Relaxed structures: F-43m GaSb(110) on R-3m CuInO2(01-12)

3 cells of GaSb(110) on 4 of CuInO2(01-12), with [001] along [01-1-1]; the film is strained by +1.8% and −0.3% in the plane and −0.1% along its normal. The learned potential PET-MAD placed the film on the substrate, for up to three pairs of terminations. DFT then relaxed up to 6 Å on each side of the interface, with the rest of the substrate held and the rest of the film rigid, and the same atoms of each slab alone.

The interface (36 Cu, 33 Ga, 36 In, 72 O and 33 Sb atoms), relaxed in r2SCAN+rVV10:
210
Lattice="0 6.0915 0 -13.1971 0 0 0 0 60.48" pbc="T T F"
O -9.898 0.641 7.088
O -6.599 0.641 7.088
O -3.299 0.641 7.088
O 0 0.641 7.088
In -11.548 1.771 7.688
In -8.248 1.771 7.688
In -4.949 1.771 7.688
In -1.65 1.771 7.688
Cu -9.897 5.005 7.684
Cu -6.598 5.005 7.684
Cu -3.299 5.005 7.684
Cu 0.001 5.005 7.684
O -9.897 3.211 8.111
O -6.598 3.211 8.111
O -3.299 3.211 8.111
O 0.001 3.211 8.111
O -11.548 1.597 9.836
O -8.248 1.597 9.836
O -4.949 1.597 9.836
O -1.65 1.597 9.836
In -9.898 2.924 10.299
In -6.599 2.924 10.299
In -3.3 2.924 10.299
In 0 2.924 10.299
Cu -11.545 5.954 10.399
Cu -8.246 5.954 10.399
Cu -4.947 5.954 10.399
Cu -1.647 5.954 10.399
O -11.548 4.205 10.894
O -8.248 4.205 10.894
O -4.949 4.205 10.894
O -1.65 4.205 10.894
O -9.898 2.47 12.447
O -6.599 2.47 12.447
O -3.299 2.47 12.447
O 0 2.47 12.447
Cu -9.898 0.731 13.019
Cu -6.599 0.731 13.019
Cu -3.299 0.731 13.019
Cu 0 0.731 13.019
In -11.547 3.776 13.019
In -8.248 3.776 13.019
In -4.949 3.776 13.019
In -1.65 3.776 13.019
O -9.898 5.083 13.592
O -6.599 5.083 13.592
O -3.299 5.083 13.592
O 0 5.083 13.592
O -11.547 3.364 15.16
O -8.248 3.364 15.16
O -4.949 3.364 15.16
O -1.65 3.364 15.16
Cu -11.547 1.624 15.733
Cu -8.248 1.624 15.733
Cu -4.949 1.624 15.733
Cu -1.65 1.624 15.733
In -9.898 4.67 15.733
In -6.599 4.67 15.733
In -3.299 4.67 15.733
In 0 4.67 15.733
O -11.547 5.976 16.306
O -8.248 5.976 16.306
O -4.949 5.976 16.306
O -1.65 5.976 16.306
O -9.898 4.257 17.874
O -6.599 4.257 17.874
O -3.299 4.257 17.874
O 0 4.257 17.874
Cu -9.898 2.518 18.447
Cu -6.599 2.518 18.447
Cu -3.299 2.518 18.447
Cu 0 2.518 18.447
In -11.547 5.563 18.447
In -8.248 5.563 18.447
In -4.949 5.563 18.447
In -1.65 5.563 18.447
O -9.898 0.778 19.02
O -6.599 0.778 19.02
O -3.299 0.778 19.02
O 0 0.778 19.02
O -11.547 5.151 20.588
O -8.248 5.151 20.588
O -4.949 5.151 20.588
O -1.65 5.151 20.588
In -9.898 0.365 21.161
In -6.599 0.365 21.161
In -3.299 0.365 21.161
In 0 0.365 21.161
Cu -11.547 3.411 21.161
Cu -8.248 3.411 21.161
Cu -4.949 3.411 21.161
Cu -1.65 3.411 21.161
O -11.547 1.672 21.734
O -8.248 1.672 21.734
O -4.949 1.672 21.734
O -1.65 1.672 21.734
O -9.898 6.044 23.302
O -6.599 6.044 23.302
O -3.299 6.044 23.302
O 0 6.044 23.302
In -11.547 1.259 23.875
In -8.248 1.259 23.875
In -4.949 1.259 23.875
In -1.65 1.259 23.875
Cu -9.898 4.304 23.875
Cu -6.599 4.304 23.875
Cu -3.299 4.304 23.875
Cu 0 4.304 23.875
O -9.898 2.565 24.448
O -6.599 2.565 24.448
O -3.299 2.565 24.448
O 0 2.565 24.448
O -11.57 0.842 25.97
O -8.217 0.805 25.989
O -4.935 0.858 26.042
O -1.671 0.851 26.031
In -9.872 2.15 26.518
In -6.595 2.18 26.597
In -3.3 2.217 26.623
In -0.019 2.18 26.55
Cu -11.562 5.22 26.592
Cu -8.228 5.184 26.682
Cu -4.953 5.244 26.776
Cu -1.644 5.239 26.756
O -11.548 3.462 27.072
O -8.246 3.425 27.225
O -4.958 3.482 27.344
O -1.624 3.484 27.327
O -9.98 1.478 28.495
O -13.105 1.611 28.603
O -6.65 1.561 28.65
O -3.269 1.623 28.682
Cu -9.963 5.748 28.9
Cu -12.992 5.865 28.944
Cu -6.707 5.806 28.951
Cu -3.256 5.872 28.972
In -11.486 2.892 29.155
In -8.338 2.713 29.404
In -4.979 2.823 29.476
In -1.575 2.826 29.476
O -9.905 4.093 29.731
O -6.767 4.192 29.977
O -3.224 4.243 29.98
O -12.906 4.267 29.97
Ga -12.01 5.411 31.405
Sb -9.491 0.736 31.485
Ga -7.257 5.283 31.546
Sb -5.18 0.88 31.641
Sb -1 0.907 31.614
Ga -3.094 5.334 31.608
Sb -11.795 3.817 33.605
Ga -9.594 2.239 33.666
Sb -7.388 3.767 33.727
Ga -5.193 2.289 33.85
Ga -0.813 2.336 33.806
Sb -3.021 3.811 33.778
Ga -11.782 5.316 35.831
Sb -5.214 0.731 35.945
Sb -9.617 0.78 35.881
Sb -0.778 0.755 35.91
Ga -7.431 5.345 35.867
Ga -2.993 5.378 35.902
Ga -9.6 2.309 38.041
Ga -5.201 2.309 38.041
Ga -0.802 2.309 38.041
Sb -11.8 3.816 38.041
Sb -7.401 3.816 38.041
Sb -3.002 3.816 38.041
Sb -9.6 0.77 40.199
Sb -5.201 0.77 40.199
Sb -0.802 0.77 40.199
Ga -11.8 5.355 40.199
Ga -7.401 5.355 40.199
Ga -3.002 5.355 40.199
Ga -9.6 2.309 42.356
Ga -5.201 2.309 42.356
Ga -0.802 2.309 42.356
Sb -11.8 3.816 42.356
Sb -7.401 3.816 42.356
Sb -3.002 3.816 42.356
Sb -9.6 0.77 44.513
Sb -5.201 0.77 44.513
Sb -0.802 0.77 44.513
Ga -11.8 5.355 44.513
Ga -7.401 5.355 44.513
Ga -3.002 5.355 44.513
Ga -9.6 2.309 46.671
Ga -5.201 2.309 46.671
Ga -0.802 2.309 46.671
Sb -11.8 3.816 46.671
Sb -7.401 3.816 46.671
Sb -3.002 3.816 46.671
Sb -9.597 0.794 48.846
Sb -5.198 0.794 48.846
Sb -0.799 0.794 48.846
Ga -11.797 5.37 48.814
Ga -7.398 5.37 48.814
Ga -2.999 5.37 48.814
Sb -11.797 3.799 50.954
Sb -7.398 3.799 50.954
Sb -2.999 3.799 50.954
Ga -9.596 2.283 51.074
Ga -5.197 2.283 51.074
Ga -0.798 2.283 51.074
Ga -11.807 5.809 52.637
Ga -7.408 5.809 52.637
Ga -3.009 5.809 52.637
Sb -9.606 0.978 53.402
Sb -5.207 0.978 53.402
Sb -0.808 0.978 53.402

The strained slab of F-43m GaSb(110) alone (33 Ga and 33 Sb atoms), relaxed in r2SCAN+rVV10:
66
Lattice="0 6.0915 0 -13.1971 0 0 0 0 35.84" pbc="T T F"
Sb -9.604 0.973 6.873
Sb -5.205 0.973 6.874
Sb -0.807 0.973 6.874
Ga -11.806 5.803 7.635
Ga -7.407 5.803 7.636
Ga -3.009 5.803 7.636
Ga -9.594 2.276 9.202
Ga -5.195 2.275 9.204
Ga -0.797 2.275 9.203
Sb -11.795 3.792 9.318
Sb -7.395 3.793 9.318
Sb -2.996 3.792 9.318
Sb -9.596 0.784 11.43
Sb -5.197 0.783 11.431
Sb -0.798 0.783 11.43
Ga -11.796 5.358 11.462
Ga -7.397 5.359 11.463
Ga -2.998 5.358 11.462
Ga -9.599 2.3 13.606
Ga -5.2 2.3 13.606
Ga -0.801 2.3 13.606
Sb -11.798 3.807 13.606
Sb -7.399 3.807 13.606
Sb -3 3.807 13.606
Sb -9.599 0.761 15.763
Sb -5.2 0.761 15.763
Sb -0.801 0.761 15.763
Ga -11.798 5.346 15.763
Ga -7.399 5.346 15.763
Ga -3 5.346 15.763
Ga -9.599 2.3 17.921
Ga -5.2 2.3 17.921
Ga -0.801 2.3 17.921
Sb -11.798 3.807 17.921
Sb -7.399 3.807 17.921
Sb -3 3.807 17.921
Sb -9.599 0.761 20.078
Sb -5.2 0.761 20.078
Sb -0.801 0.761 20.078
Ga -11.798 5.346 20.078
Ga -7.399 5.346 20.078
Ga -3 5.346 20.078
Ga -9.599 2.3 22.235
Ga -5.2 2.3 22.235
Ga -0.801 2.3 22.235
Sb -11.798 3.807 22.235
Sb -7.399 3.807 22.235
Sb -3 3.807 22.235
Sb -9.596 0.785 24.41
Sb -5.197 0.785 24.41
Sb -0.798 0.785 24.41
Ga -11.796 5.361 24.379
Ga -7.396 5.361 24.379
Ga -2.997 5.361 24.379
Sb -11.796 3.79 26.519
Sb -7.396 3.79 26.519
Sb -2.997 3.79 26.519
Ga -9.595 2.274 26.638
Ga -5.196 2.274 26.638
Ga -0.796 2.274 26.638
Ga -11.806 5.8 28.202
Ga -7.407 5.8 28.202
Ga -3.008 5.8 28.202
Sb -9.604 0.969 28.967
Sb -5.205 0.969 28.967
Sb -0.806 0.969 28.967
